Relaxed structures: amorphous SiO2/HfO2 with an oxide layer of 75% Mg and 25% Hg

Each slab has the added oxide between SiO2 below and HfO2 above. Learned potentials melted, quenched and relaxed it. DFT then relaxed only its middle, for up to 12 steps.

A slab (Hf24Hg2Mg6O104Si24), relaxed in r2SCAN:
160
Lattice="10.5 0 0 0 10.5 0 0 0 28" pbc="T T F"
O 4.819 0.511 5.201
O 2.461 5.691 5.364
O 5.513 8.206 5.353
O 10.147 10.12 5.441
O 2.208 0.648 5.529
O 5.112 5.533 5.541
O 7.657 6.452 5.506
O 1.726 8.403 5.468
O 7.354 10.024 5.468
O 3.628 3.132 5.555
O 10.402 6.494 5.735
Si 5.764 9.775 5.796
Si 3.611 1.467 5.877
Si 6.106 6.777 5.944
Si 1.202 9.896 5.947
Si 3.704 4.766 5.967
Si 1.471 6.856 6.002
Si 8.765 9.824 6.285
Si 8.962 6.721 6.476
O 8.879 8.307 6.881
O 5.441 9.821 7.403
O 8.666 0.412 7.475
O 3.866 1.414 7.478
O 6.324 6.992 7.55
O 8.414 3.063 7.623
O 3.632 4.993 7.588
O 1.766 6.825 7.611
O 1.096 9.805 7.552
O 8.94 5.704 7.756
Si 5.03 0.634 8.294
O 6.371 1.542 8.345
Si 7.987 1.631 8.272
Si 3.048 6.274 8.432
Si 8.961 4.293 8.553
O 4.09 7.516 8.631
O 1.397 1.584 8.892
O 0.04 3.918 8.913
Si 5.589 7.001 8.973
Si 1.168 10.452 9.033
O 5.443 5.459 9.574
O 4.743 0.348 9.827
O 8.373 1.54 9.826
Si 0.876 2.833 9.793
O 2.493 5.963 9.891
O 2.3 9.737 9.92
O 10.275 10.254 9.855
O 8.252 4.465 10.017
O 6.278 7.957 10.055
O 4.624 2.912 10.271
O 2.013 3.583 10.645
Si 9.52 0.885 10.729
Si 5.131 4.373 10.726
Si 4.67 1.434 11.05
O 0.042 2.122 11.005
Si 2.383 5.058 11.199
O 4.182 8.7 11.489
Si 2.872 9.697 11.458
Si 8.012 4.599 11.643
Si 5.76 8.328 11.569
O 3.358 0.763 11.824
O 6.36 4.387 11.792
O 3.951 4.906 11.762
O 5.915 1.574 12.002
O 9.024 0.361 12.138
O 6.744 9.492 12.107
O 1.475 5.663 12.33
O 8.515 5.929 12.336
O 6.04 7.062 12.523
O 1.783 9.117 12.485
O 8.466 3.348 12.595
Si 7.88 10.152 13.058
Hg 10.446 3.476 13.324
Mg 2.004 7.285 13.251
Mg 6.637 2.555 13.491
Mg 5.237 5.496 13.455
Mg 7.757 7.277 13.515
Hg 2.4 2.947 13.849
O 8.713 8.966 13.804
O 3.784 6.756 14.007
O 7.346 0.738 14.134
O 4.342 2.173 14.246
O 4.508 9.374 14.249
Mg 0.241 9.464 14.304
O 6.307 4.207 14.635
O 0.979 7.751 14.829
O 1.783 0.33 14.937
Si 4.522 7.88 14.894
Hf 3.76 0.491 15.052
O 6.09 7.43 15.148
Mg 7.966 0.404 15.919
O 9.875 10.209 16.206
O 3.723 7.965 16.33
Hf 6.822 4.061 16.546
O 7.964 2.325 16.553
O 0.19 5.539 16.628
O 8.02 5.847 16.648
Hf 1.443 7.277 16.633
O 2.578 2.279 16.684
O 0.058 2.467 16.699
O 2.671 5.565 16.722
Hf 1.079 0.654 16.897
O 7.554 9.2 16.88
O 4.433 0.271 16.954
Hf 1.349 3.996 17.207
Hf 6.684 7.382 17.156
O 1.818 9.282 17.166
O 5.576 5.552 17.26
O 5.477 2.923 17.487
O 10.341 7.667 17.927
Hf 3.637 9.207 18.133
Hf 3.908 2.13 18.184
Hf 9.162 2.35 18.24
Hf 9.347 5.789 18.189
Hf 3.938 5.93 18.243
Hf 9.151 9.353 18.155
O 5.153 7.789 18.419
O 10.4 0.554 18.57
O 7.964 4.064 18.623
O 7.993 0.601 18.719
O 2.91 3.985 18.686
O 0.037 4.055 18.695
O 2.587 7.427 18.699
O 2.69 0.519 18.762
O 7.994 7.464 18.757
O 3.86 5.771 20.349
O 3.864 2.272 20.35
O 9.117 2.273 20.368
O 9.112 5.776 20.367
O 3.866 9.285 20.351
O 9.121 9.282 20.368
O 1.335 2.272 20.554
O 6.591 2.275 20.56
O 1.332 5.771 20.551
O 6.586 5.776 20.554
O 1.338 9.274 20.556
O 6.592 9.277 20.559
Hf 2.452 0.524 20.837
Hf 2.448 4.022 20.834
Hf 2.447 7.523 20.832
Hf 7.706 0.526 20.853
Hf 7.702 4.025 20.85
Hf 7.701 7.526 20.851
Hf 5.111 2.274 21.941
Hf 5.11 5.774 21.938
Hf 10.366 5.771 21.95
Hf 5.114 9.277 21.939
Hf 10.369 2.27 21.951
Hf 10.371 9.273 21.951
O 3.821 0.529 22.312
O 9.075 0.525 22.33
O 3.817 4.026 22.307
O 9.071 4.024 22.324
O 3.818 7.526 22.302
O 9.072 7.525 22.324
O 1.018 0.522 22.371
O 6.261 0.524 22.373
O 1.014 4.021 22.369
O 6.257 4.027 22.368
O 1.014 7.519 22.366
O 6.256 7.525 22.37

A slab (Hf24Hg2Mg6O104Si24), relaxed in r2SCAN:
160
Lattice="10.5 0 0 0 10.5 0 0 0 28" pbc="T T F"
O 3.032 5.545 5.1
O 1.016 7.548 5.135
O 3.666 2.724 5.177
O 10.329 9.98 5.325
O 8.821 7.913 5.401
O 6.169 8.656 5.525
O 4.324 0.111 5.561
O 1.853 0.997 5.708
O 9.912 2.078 5.821
O 6.963 6.157 5.765
Si 2.386 6.914 5.782
O 3.54 8.05 5.763
Si 10.304 8.427 5.803
Si 3.625 4.202 5.866
Si 3.38 1.358 6.029
Si 0.332 0.782 6.144
Si 7.364 7.682 6.069
Si 4.714 9.126 6.106
O 5.187 4.408 6.234
O 7.902 3.769 6.253
O 10.488 4.592 6.545
Si 6.7 4.818 6.611
Si 9.413 3.357 6.689
O 2.556 3.998 7.09
O 1.871 6.428 7.266
O 10.494 8.426 7.434
Si 1.29 4.928 7.502
O 3.558 1.579 7.635
O 0.295 0.471 7.747
O 7.48 7.823 7.668
O 4.841 9.188 7.707
O 9.469 2.91 8.249
O 6.757 5.049 8.222
Si 10.331 9.633 8.523
O 4.723 3.605 8.85
O 8.799 9.666 9.044
Si 4.071 2.109 9.093
O 0.942 4.548 9.066
Si 7.69 8.458 9.156
Si 4.966 9.768 9.201
O 5.134 0.869 9.427
Si 10.153 3.579 9.544
Si 5.707 4.735 9.464
O 0.837 9.285 9.712
O 6.324 9.073 9.783
O 3.622 9.177 9.834
O 4.753 5.87 10.069
O 3.01 2.273 10.254
O 8.213 7.399 10.29
O 9.245 4.636 10.369
O 10.397 2.277 10.48
Mg 2.858 5.734 10.47
Si 2.208 8.977 10.576
O 6.661 4.157 10.683
O 2.079 7.435 11.032
Si 8.05 4.375 11.461
Hg 9.655 7.906 11.634
O 2.191 10.113 11.693
Mg 2.34 1.558 11.853
Si 9.992 2.291 12.077
O 8.564 3.036 12.266
O 2.591 4.999 12.346
O 0.785 3.182 12.557
O 7.915 5.546 12.576
O 10.106 0.864 12.738
Mg 6.607 7.15 12.695
Hg 3.695 6.651 13.059
Si 1.401 4.467 13.341
O 10.454 8.64 13.35
Mg 1.509 9.93 13.427
O 5.024 8.142 13.453
O 0.282 5.626 13.567
Mg 9.143 10.069 13.68
O 2.305 1.184 13.823
O 7.493 7.146 14.387
O 2.421 8.683 14.547
O 7.493 10.186 14.467
Hf 8.986 5.648 14.622
O 1.932 3.816 14.732
Mg 1.058 7.302 14.697
O 2.616 6.153 15.207
Hf 4.164 8.752 15.411
O 9.255 3.923 15.467
Hf 2.355 1.716 15.663
O 9.882 7.083 15.664
Si 6.937 7.193 15.909
O 5.368 7.207 15.95
Si 7.129 10.1 15.995
Si 2.587 4.781 16.077
O 3.25 0.085 16.346
O 3.492 3.268 16.332
O 5.546 10.091 16.258
O 7.641 5.849 16.489
O 7.662 8.572 16.56
O 0.279 9.926 16.749
O 0.7 1.923 16.759
O 7.894 0.624 16.956
O 1.126 4.707 16.976
Hf 9.778 3.275 17.268
O 3.732 5.322 17.304
Hf 9.662 8.4 17.326
O 1.158 7.617 17.489
O 3.864 8.323 17.552
O 7.794 3.381 17.917
Hf 4.36 0.177 18.198
O 5.471 1.897 18.216
Hf 3.989 3.334 18.332
Si 2.415 8.231 18.267
Hf 0.614 0.532 18.408
O 2.867 1.635 18.457
Hf 7.738 5.43 18.521
O 9.446 6.754 18.499
O 6.441 6.98 18.604
Hf 7.452 1.367 18.716
O 9.538 1.722 18.717
Hf 0.868 5.822 18.661
Hf 4.609 6.396 18.726
O 9.797 4.443 18.985
O 5.692 4.553 19.038
O 9.739 9.562 19.043
O 2.339 9.682 18.985
O 6.112 10.094 19.061
O 2.443 4.338 19.195
O 2.614 7.031 19.322
O 7.786 0.449 20.715
O 0.776 0.453 20.712
O 4.284 0.455 20.706
O 0.773 5.7 20.712
O 4.282 5.7 20.708
O 7.778 5.699 20.712
O 0.777 3.176 20.9
O 4.28 3.179 20.901
O 7.777 3.171 20.901
O 0.781 8.428 20.903
O 4.285 8.43 20.891
O 7.787 8.425 20.903
Hf 2.527 4.296 21.193
Hf 6.031 4.296 21.195
Hf 9.526 4.295 21.193
Hf 2.534 9.547 21.19
Hf 6.037 9.548 21.19
Hf 9.534 9.548 21.201
Hf 0.779 1.711 22.292
Hf 4.281 1.713 22.29
Hf 7.779 1.711 22.296
Hf 0.778 6.962 22.292
Hf 4.281 6.965 22.285
Hf 7.78 6.96 22.294
O 2.535 0.423 22.657
O 6.031 0.424 22.659
O 9.534 0.422 22.672
O 2.528 2.864 22.721
O 6.029 2.865 22.725
O 9.527 2.863 22.721
O 2.529 5.675 22.658
O 6.031 5.674 22.664
O 9.528 5.671 22.664
O 2.534 8.114 22.715
O 6.029 8.115 22.715
O 9.531 8.113 22.728

A slab (Hf24Hg2Mg6O104Si24), relaxed in r2SCAN:
160
Lattice="10.5 0 0 0 10.5 0 0 0 28" pbc="T T F"
O 6.332 1.3 5.048
O 9.19 0.723 5.069
O 3.861 0.31 5.212
O 1.359 10.039 5.295
O 3.289 8.157 5.475
O 3.444 5.372 5.628
Si 7.74 1.018 5.822
Si 10.483 0.13 5.94
Si 4.929 1.329 5.902
Si 2.856 9.693 5.857
O 4.402 2.863 5.982
Si 3.821 6.833 6.254
O 5.456 6.79 6.271
O 7.414 4.981 6.541
O 1.947 3.514 6.627
Si 3.469 4.04 6.577
O 8.003 7.577 6.637
O 7.447 10.14 6.604
O 0.426 1.409 6.81
O 7.867 2.301 6.809
O 9.841 3.925 6.775
O 9.927 9.384 6.813
Si 6.879 6.454 6.966
Si 0.567 2.962 7.201
Si 8.284 3.799 7.237
Si 8.409 9.022 7.242
O 5.157 0.792 7.436
O 3.045 9.826 7.488
O 3.082 6.84 7.732
O 3.98 4.497 8.082
O 5.314 8.679 8.256
Si 4.472 10.071 8.261
O 6.716 6.516 8.585
O 0.556 2.949 8.819
O 8.104 3.951 8.829
O 8.279 9.181 8.834
Si 3.352 5.785 8.898
Si 5.713 7.508 9.366
O 1.961 5.548 9.649
O 4.386 10.429 9.843
O 4.42 6.584 9.901
O 2.591 1.698 10.027
Si 1.103 2.338 10.234
Si 8.35 4.296 10.365
O 9.868 4.877 10.44
Si 8.062 8.834 10.416
O 6.537 8.107 10.604
Si 3.873 1.145 10.802
O 0.03 1.37 10.806
Si 0.925 5.063 10.829
O 5.032 2.28 10.972
O 9.288 8.038 11.02
O 7.812 2.857 11.099
O 7.414 5.425 11.08
O 1.451 3.608 11.241
O 7.728 10.172 11.233
Mg 8.921 1.094 11.7
Si 6.334 2.583 11.93
O 1.109 6.223 11.979
Mg 0.254 8.121 12.202
O 3.508 0.512 12.28
Hg 3.287 6.758 12.349
O 6.106 3.999 12.717
Si 7.257 5.165 12.7
O 2.169 8.711 12.743
Mg 6.445 9.956 12.749
O 6.598 1.354 12.869
O 9.996 10.359 12.943
O 8.782 4.64 13.027
Si 3.195 9.83 13.364
O 4.687 9.087 13.565
O 6.847 6.366 13.695
O 0.428 2.942 13.943
O 9.864 7.963 14.038
O 7.63 9.219 14.13
Si 9.22 9.501 14.058
Si 9.595 3.769 14.159
Mg 0.557 1.063 14.434
O 8.518 2.528 14.416
Hg 4.893 7.26 14.811
O 2.551 10.398 14.769
Mg 7.891 7.407 14.987
O 9.735 4.939 15.315
O 9.662 10.349 15.363
Si 7.352 2.425 15.52
O 6.455 3.758 15.541
O 6.545 1.028 15.648
Mg 0.107 7.055 15.567
O 6.571 7.866 16.462
O 4.334 6.079 16.583
O 9.096 7.846 16.648
O 1.113 8.544 16.804
Hf 6.284 9.914 16.806
O 0.938 0.725 16.857
O 8.292 2.648 16.922
O 1.031 5.955 16.901
O 4.367 9.128 16.858
Hf 2.557 9.956 16.949
O 4.265 3.504 17.048
O 1.052 3.465 17.06
Hf 5.995 4.729 17.214
O 7.884 5.479 17.201
Hf 9.911 9.838 17.292
Hf 9.753 4.628 17.357
Hf 2.662 4.742 17.385
O 8.014 10.278 17.658
O 5.951 0.899 18.288
O 2.936 0.972 18.269
Hf 7.928 7.244 18.295
Hf 4.552 7.56 18.393
Hf 1.002 2.044 18.462
Hf 0.999 7.301 18.531
Hf 7.994 1.654 18.608
Hf 4.49 2.198 18.555
O 9.772 6.122 18.736
O 2.835 6.215 18.721
O 6.021 6.211 18.667
O 9.866 0.845 18.792
O 6.26 3.43 18.847
O 2.676 8.777 18.828
O 6.224 8.721 18.894
O 9.736 3.341 18.954
O 2.687 3.47 19.011
O 9.87 8.637 18.982
O 1 2.301 20.59
O 4.496 2.302 20.592
O 7.999 2.301 20.591
O 1 7.552 20.595
O 4.497 7.551 20.596
O 7.996 7.553 20.595
O 0.997 4.823 20.783
O 4.498 4.824 20.788
O 7.998 4.824 20.786
O 0.997 10.073 20.786
O 4.5 10.076 20.785
O 7.997 10.073 20.789
Hf 2.747 3.705 21.076
Hf 6.247 3.706 21.076
Hf 9.748 3.705 21.076
Hf 2.748 8.956 21.079
Hf 6.246 8.954 21.082
Hf 9.748 8.955 21.08
Hf 0.998 1.04 22.172
Hf 4.499 1.04 22.173
Hf 7.998 1.039 22.174
Hf 0.998 6.289 22.174
Hf 4.497 6.289 22.177
Hf 7.998 6.289 22.175
O 2.746 2.329 22.549
O 6.248 2.324 22.543
O 9.747 2.325 22.545
O 9.748 7.576 22.549
O 2.745 5.138 22.603
O 6.249 5.134 22.605
O 9.748 5.136 22.603
O 2.747 7.58 22.551
O 6.245 7.575 22.551
O 2.749 10.389 22.602
O 6.247 10.383 22.61
O 9.748 10.386 22.606

A slab (Hf24Hg2Mg6O104Si24), relaxed in r2SCAN:
160
Lattice="10.5 0 0 0 10.5 0 0 0 28" pbc="T T F"
O 3.067 4.83 5.109
O 5.625 4.54 5.228
O 4.667 7.1 5.177
O 2.52 8.545 5.304
O 5.421 1.825 5.489
O 1.335 2.779 5.518
Si 4.436 5.567 5.623
O 0.04 7.7 5.638
O 4.965 9.688 5.621
O 0.708 10.421 5.561
O 9.241 5.176 5.749
Si 4.02 8.399 5.913
O 3.071 0.876 6.01
O 7.597 3.036 5.988
Si 1.106 8.886 6.021
Si 1.522 1.25 6.124
Si 5.995 3.208 6.093
Si 2.011 4.146 6.151
Si 4.64 0.647 6.255
Si 10.241 6.297 6.416
O 1.077 5.396 6.604
Si 8.636 4.002 6.718
O 4.352 5.691 7.243
O 9.753 3.099 7.459
O 2.792 3.655 7.504
O 3.855 8.33 7.543
O 5.402 3.393 7.618
O 1.316 8.785 7.648
O 1.115 1.322 7.669
O 5.012 0.699 7.839
O 9.558 6.74 7.836
O 7.817 4.798 7.875
Si 4.153 4.334 8.102
Si 10.461 2.067 8.477
Si 2.661 8.774 8.565
Si 8.626 5.834 8.804
O 9.339 1.105 9.135
O 3.04 10.179 9.234
Si 4.511 0.359 9.372
O 4.384 4.773 9.585
O 0.665 2.836 9.731
O 9.596 4.952 9.748
O 7.715 6.633 9.83
O 2.371 7.772 9.777
O 5.59 9.804 9.939
O 1.671 5.252 10.046
Si 0.401 4.298 10.395
O 4.252 1.513 10.505
O 8.152 9.823 10.592
Si 9.069 0.654 10.684
Si 2.178 6.571 10.816
Si 6.648 9.438 11.106
Si 4.542 5.06 11.153
O 0.072 0.268 11.304
Si 7.252 6.477 11.391
O 6.069 5.357 11.536
O 3.591 6.318 11.549
O 6.511 7.9 11.553
O 8.72 1.831 11.714
O 3.908 3.764 11.797
Hg 0.48 8.916 11.782
O 1.004 6.993 11.886
Si 3.872 2.159 11.971
O 0.236 4.083 11.969
Mg 0.253 2.055 12.264
O 6.346 10.29 12.409
O 8.353 6.076 12.508
O 2.34 1.954 12.575
Mg 10.332 5.793 13.036
O 4.944 1.839 13.131
Mg 8.197 2.26 13.61
O 8.001 8.78 13.845
Si 6.832 9.905 13.924
O 6.735 3.604 13.976
O 1.418 5.094 14.124
O 10.304 2.379 14.211
Mg 7.301 5.522 14.207
Hf 2.051 3.194 14.27
Si 5.309 2.895 14.385
O 3.914 3.75 14.465
O 7.393 0.788 14.582
O 0.315 7.206 14.705
O 5.602 9.517 14.867
O 10.169 10.128 15.024
Si 1.541 6.283 15.23
O 5.896 6.268 15.223
Mg 4.833 7.832 15.322
Hf 9.206 8.463 15.434
O 2.966 7.024 15.461
O 8.399 6.461 15.675
O 5.4 2.137 15.802
O 1.878 2.208 15.892
Hf 10.417 1.28 16.059
Hf 6.529 0.661 16.583
O 7.782 9.409 16.636
O 1.5 5.434 16.691
O 8.458 1.487 16.929
O 7.813 4.215 16.921
O 1.25 0.071 17.094
Hf 6.611 5.89 17.085
Mg 2.958 1.024 17.223
O 4.744 4.779 17.17
O 4.625 10.446 17.158
Hg 9.662 5.912 17.36
O 5.004 7.464 17.405
O 10.107 8.226 17.439
Hf 3.321 6.219 17.456
O 10.416 2.556 17.842
O 6.424 2.102 18.331
Hf 8.326 3.034 18.323
O 7.629 7.103 18.318
O 2.66 7.873 18.339
O 3.038 2.567 18.424
Hf 8.247 8.917 18.55
Hf 1.101 9.233 18.496
Hf 4.938 3.405 18.615
Hf 1.342 3.669 18.625
Hf 4.53 9.097 18.574
O 6.454 9.855 18.99
O 10.023 4.716 19.073
O 6.4 4.76 19.088
O 2.851 5.075 19.063
O 9.866 10.106 19.142
O 2.909 10.247 19.114
O 1.19 3.642 20.703
O 4.688 3.64 20.704
O 8.187 3.641 20.703
O 1.189 8.892 20.701
O 4.688 8.89 20.702
O 8.189 8.891 20.7
O 1.19 0.919 20.896
O 4.69 0.918 20.897
O 8.189 0.918 20.895
O 1.19 6.168 20.897
O 4.689 6.167 20.899
O 8.19 6.167 20.895
Hf 2.938 5.054 21.188
Hf 6.439 5.054 21.188
Hf 9.94 5.054 21.187
Hf 2.939 10.305 21.186
Hf 6.439 10.305 21.185
Hf 9.94 10.305 21.184
Hf 1.19 2.39 22.286
Hf 4.69 2.389 22.287
Hf 8.189 2.39 22.286
Hf 1.19 7.641 22.286
Hf 4.69 7.64 22.287
Hf 8.19 7.64 22.283
O 2.94 1.243 22.71
O 6.439 1.244 22.71
O 9.939 1.243 22.709
O 2.937 3.685 22.663
O 6.439 3.686 22.662
O 9.939 3.683 22.659
O 2.939 6.494 22.712
O 6.441 6.495 22.71
O 9.939 6.493 22.711
O 2.937 8.935 22.66
O 6.44 8.936 22.659
O 9.938 8.934 22.657

A slab (Hf24Hg2Mg6O104Si24), relaxed in r2SCAN:
160
Lattice="10.5 0 0 0 10.5 0 0 0 28" pbc="T T F"
O 4.816 9.271 5.135
O 5.303 1.534 5.262
O 7.318 10.379 5.347
O 2.946 6.941 5.359
O 1.127 8.597 5.449
O 5.71 4.229 5.563
Si 5.718 0.02 5.709
O 1.994 0.681 5.779
O 5.503 6.865 5.843
O 0.053 6.23 5.926
Si 4.252 7.87 5.851
Si 1.434 7.113 6.044
Si 5.011 2.874 6.144
O 3.381 3.003 6.11
O 7.854 5.862 6.061
O 9.991 10.393 6.053
O 0.699 2.908 6.219
O 8.59 2.023 6.336
Si 6.28 5.552 6.35
Si 1.025 9.971 6.278
Si 8.499 0.38 6.359
Si 2.096 2.129 6.535
Si 9.253 5.872 6.894
Si 9.8 2.844 7.066
O 5.594 0.103 7.332
O 3.852 8.416 7.318
O 9.397 4.352 7.432
O 5.571 2.79 7.688
O 1.685 7.072 7.664
O 1.512 9.627 7.808
O 8.112 10.235 7.802
O 6.005 5.307 7.951
O 2.183 1.842 8.139
O 9.069 6.907 8.157
Si 2.499 8.381 8.2
O 10.091 1.973 8.403
Si 6.66 10.375 8.514
Si 5.738 3.947 8.827
O 6.313 8.936 9.119
Si 1.027 2.024 9.277
O 6.827 1.014 9.66
O 4.411 4.241 9.79
Si 9.221 6.726 9.754
O 2.554 8.236 9.809
O 0.949 3.331 10.166
O 6.676 3.747 10.158
O 9.579 5.337 10.306
O 10.345 8.083 10.292
O 1.296 0.829 10.369
O 8.091 7.492 10.671
Hg 5.519 8.321 10.854
Si 1.416 8.084 10.956
Si 7.586 0.879 11.101
Mg 9.782 3.63 11.129
Si 5.308 3.915 11.134
O 8.569 10.067 11.097
Si 9.044 8.593 11.414
O 3.698 0.243 11.514
O 8.424 2.131 11.588
Si 2.071 0.411 11.724
O 4.766 2.559 11.787
O 1.491 9.383 11.948
O 1.461 6.871 11.967
O 6.352 0.483 12.138
Si 4.849 1.06 12.346
O 5.435 4.985 12.321
Hg 4.121 7.986 12.901
O 9.565 8.245 12.86
O 10.143 3.542 13.02
O 1.878 1.271 13.068
Mg 8.582 2.389 13.595
Si 6.173 4.839 13.825
Hf 0.739 7.461 13.805
O 4.521 1.018 13.934
O 6.739 3.303 13.921
O 7.233 6.033 13.924
O 9.045 0.646 14.368
O 2.617 7.655 14.377
Si 10.476 4.109 14.453
O 0.317 5.698 14.497
Hf 2.727 1.742 14.83
O 5.051 5.197 14.999
Mg 5.894 2.052 15.208
O 1.318 3.377 15.189
O 0.359 9.08 15.2
O 9.171 3.64 15.346
Mg 7.014 7.367 15.291
Si 9.408 9.937 15.309
Mg 3.928 6.751 15.419
O 5.186 8.279 15.485
O 4.116 2.882 15.589
O 8.225 8.883 15.666
O 2.783 0.243 16.153
O 6.224 0.609 16.641
O 6.463 3.254 16.758
O 2.965 5.748 16.819
O 7.046 5.899 16.822
O 9.842 0.023 16.871
Hf 4.769 9.683 16.89
O 10.012 5.448 17.041
Hf 4.573 4.143 17.146
Hf 8.298 4.178 17.123
Hf 1.312 4.25 17.174
Hf 1.354 9.601 17.157
Mg 7.824 9.465 17.523
O 0.066 2.894 17.738
O 3.204 8.602 17.653
O 2.87 3.284 17.757
O 6.048 8.545 17.905
O 0.954 7.834 18.02
Hf 6.357 1.658 18.488
O 8.199 2.636 18.468
Hf 2.857 6.829 18.534
Hf 6.7 6.784 18.549
O 8.455 7.898 18.474
Hf 9.815 1.291 18.556
Hf 9.944 6.656 18.581
O 4.744 5.881 18.736
O 1.036 0.096 18.846
O 5.093 3.14 18.819
O 4.915 0.164 18.887
O 8.109 0.193 18.996
O 8.253 5.335 19.02
O 1.32 5.457 18.985
O 3.006 1.348 20.634
O 6.501 1.345 20.636
O 10.006 1.344 20.641
O 3.008 6.598 20.642
O 6.503 6.595 20.645
O 10.003 6.594 20.645
O 3 4.072 20.837
O 6.502 4.07 20.836
O 10.006 4.067 20.836
O 3.002 9.323 20.84
O 6.504 9.317 20.835
O 10.003 9.319 20.832
Hf 1.253 5.183 21.129
Hf 4.752 5.185 21.13
Hf 8.255 5.184 21.127
Hf 1.252 10.434 21.121
Hf 4.754 10.432 21.123
Hf 8.252 10.433 21.122
Hf 3.002 2.595 22.222
Hf 6.501 2.597 22.22
Hf 10.003 2.598 22.223
Hf 3.002 7.848 22.226
Hf 6.504 7.846 22.227
Hf 10.003 7.85 22.224
O 1.26 1.302 22.595
O 4.754 1.302 22.594
O 8.246 1.305 22.592
O 8.255 3.744 22.647
O 1.259 6.555 22.599
O 4.753 6.552 22.604
O 8.255 6.554 22.6
O 1.249 8.995 22.649
O 4.754 8.992 22.648
O 8.254 8.996 22.648
O 1.251 3.742 22.655
O 4.749 3.742 22.65

A slab (Hf24Hg2Mg6O104Si24), relaxed in r2SCAN:
160
Lattice="10.5 0 0 0 10.5 0 0 0 28" pbc="T T F"
O 3.835 1.949 5.161
O 5.42 7.312 5.16
O 4.566 9.791 5.243
O 7.179 9.641 5.321
O 4.214 4.76 5.408
O 2.009 0.063 5.594
O 2.869 7.014 5.699
O 0.617 8.298 5.651
Si 5.799 8.831 5.726
O 9.753 10.49 5.653
Si 3.579 0.453 5.804
O 0.619 5.64 5.787
Si 4.319 6.324 5.903
O 7.817 1.751 6.01
Si 3.627 3.347 6.007
Si 8.202 0.136 6.133
Si 0.658 9.84 6.149
O 2.006 3.444 6.184
Si 1.352 7.005 6.247
O 9.778 3.491 6.295
Si 0.667 4.243 6.617
Si 8.435 2.931 6.995
O 5.976 8.555 7.319
O 3.978 0.544 7.382
O 4.425 3.103 7.402
O 7.401 4.099 7.518
O 4.625 6.351 7.506
O 8.092 10.269 7.727
O 0.725 9.852 7.758
O 1.272 7.04 7.881
Si 4.677 1.736 8.241
O 0.771 4.534 8.215
Si 5.634 7.336 8.332
O 8.822 2.155 8.362
O 6.238 1.427 8.565
Si 0.595 8.474 8.624
Si 7.788 0.97 8.776
O 6.863 6.361 8.781
O 9.744 7.562 8.855
Si 7.544 4.906 8.954
Si 0.077 5.793 9.026
O 9.113 5.201 9.152
O 3.966 1.775 9.68
O 5.14 7.897 9.757
O 1.281 8.696 10.019
O 8.053 0.399 10.233
O 7.096 4.201 10.334
O 0.887 6.101 10.375
Hg 8.446 7.907 10.578
O 3.646 9.796 10.58
Si 4.144 0.785 10.967
Si 1.515 7.444 11.058
Si 4.301 8.398 11.097
O 3.082 7.298 11.254
O 5.703 0.631 11.357
Si 7.237 0.185 11.658
O 9.304 4.259 11.817
Si 7.706 4.678 11.836
O 7.569 6.29 11.926
O 7.56 9.118 12.034
O 3.197 1.338 12.126
O 1.357 3.294 12.282
O 0.617 7.834 12.318
O 4.998 8.575 12.51
O 7.801 1.165 12.748
Si 10.431 3.789 12.899
Si 2.671 2.607 13.008
O 3.907 3.647 13.065
O 6.954 3.95 13.086
Mg 6.781 7.553 13.324
O 9.783 2.6 13.76
Si 0.878 8.373 13.84
O 0.238 5.058 13.901
O 5.169 6.532 13.992
O 0.393 9.896 14.032
Hf 7.659 2.309 14.339
O 2.301 7.793 14.304
Hf 4.912 4.697 14.415
Mg 4.206 8.188 14.377
O 2.295 2.018 14.471
Mg 0.367 1.42 14.846
O 10.297 7.549 14.799
Mg 1.716 6.002 14.922
O 7.686 6.503 14.899
O 6.424 0.964 15.227
O 7.373 8.91 15.182
Mg 4.554 1.54 15.435
O 3.126 4.785 15.447
Hf 9.292 5.595 15.363
O 8.941 0.811 15.509
O 5.871 3.304 15.477
Hf 9.352 9.328 15.467
O 8.468 3.798 15.678
O 3.793 10.175 15.777
O 4.783 7.826 16.427
O 0.679 5.367 16.597
Hf 7.005 7.522 16.738
O 0.5 9.753 16.72
O 0.765 2.187 16.811
O 6.04 5.567 16.825
Hf 7.369 0.375 16.965
O 3.349 2.075 17.002
Hf 2.142 3.886 17.002
Si 4.418 9.289 17.032
Hf 2.031 0.308 17.274
Hf 7.137 3.87 17.271
O 8.709 6.242 17.252
O 8.531 8.913 17.325
O 5.844 9.8 17.599
O 6.625 2.027 17.76
O 3.237 9.46 18.118
O 3.398 4.754 18.205
O 8.895 0.734 18.39
O 8.898 3.852 18.381
Hf 10.101 2.249 18.544
Hf 10.256 5.737 18.491
Hf 5.02 5.855 18.544
Mg 10.057 9.339 18.601
Hg 4.364 2.235 18.735
O 6.318 7.373 18.824
O 0.965 4.027 18.907
O 0.525 7.484 18.92
O 1.125 0.693 19.004
O 6.131 4.275 19.044
O 4.997 2.336 20.643
O 10.252 2.32 20.644
O 5 5.826 20.643
O 10.255 5.823 20.646
O 4.999 9.324 20.636
O 10.249 9.329 20.639
O 2.276 2.33 20.843
O 7.525 2.33 20.838
O 2.279 5.827 20.839
O 7.531 5.824 20.832
O 2.276 9.329 20.831
O 7.523 9.325 20.842
Hf 1.161 0.578 21.125
Hf 6.413 0.578 21.125
Hf 1.163 4.078 21.13
Hf 6.41 4.078 21.128
Hf 1.163 7.578 21.123
Hf 6.412 7.573 21.124
Hf 3.747 2.329 22.229
Hf 8.997 2.325 22.226
Hf 3.748 5.829 22.229
Hf 8.996 5.824 22.226
Hf 3.747 9.328 22.219
Hf 8.999 9.325 22.224
O 5.039 0.579 22.591
O 10.29 0.573 22.598
O 5.041 4.081 22.603
O 10.29 4.074 22.6
O 2.6 7.582 22.65
O 5.04 7.578 22.596
O 10.29 7.58 22.593
O 2.6 0.576 22.65
O 7.85 0.579 22.652
O 2.599 4.081 22.66
O 7.849 4.078 22.654
O 7.85 7.571 22.652
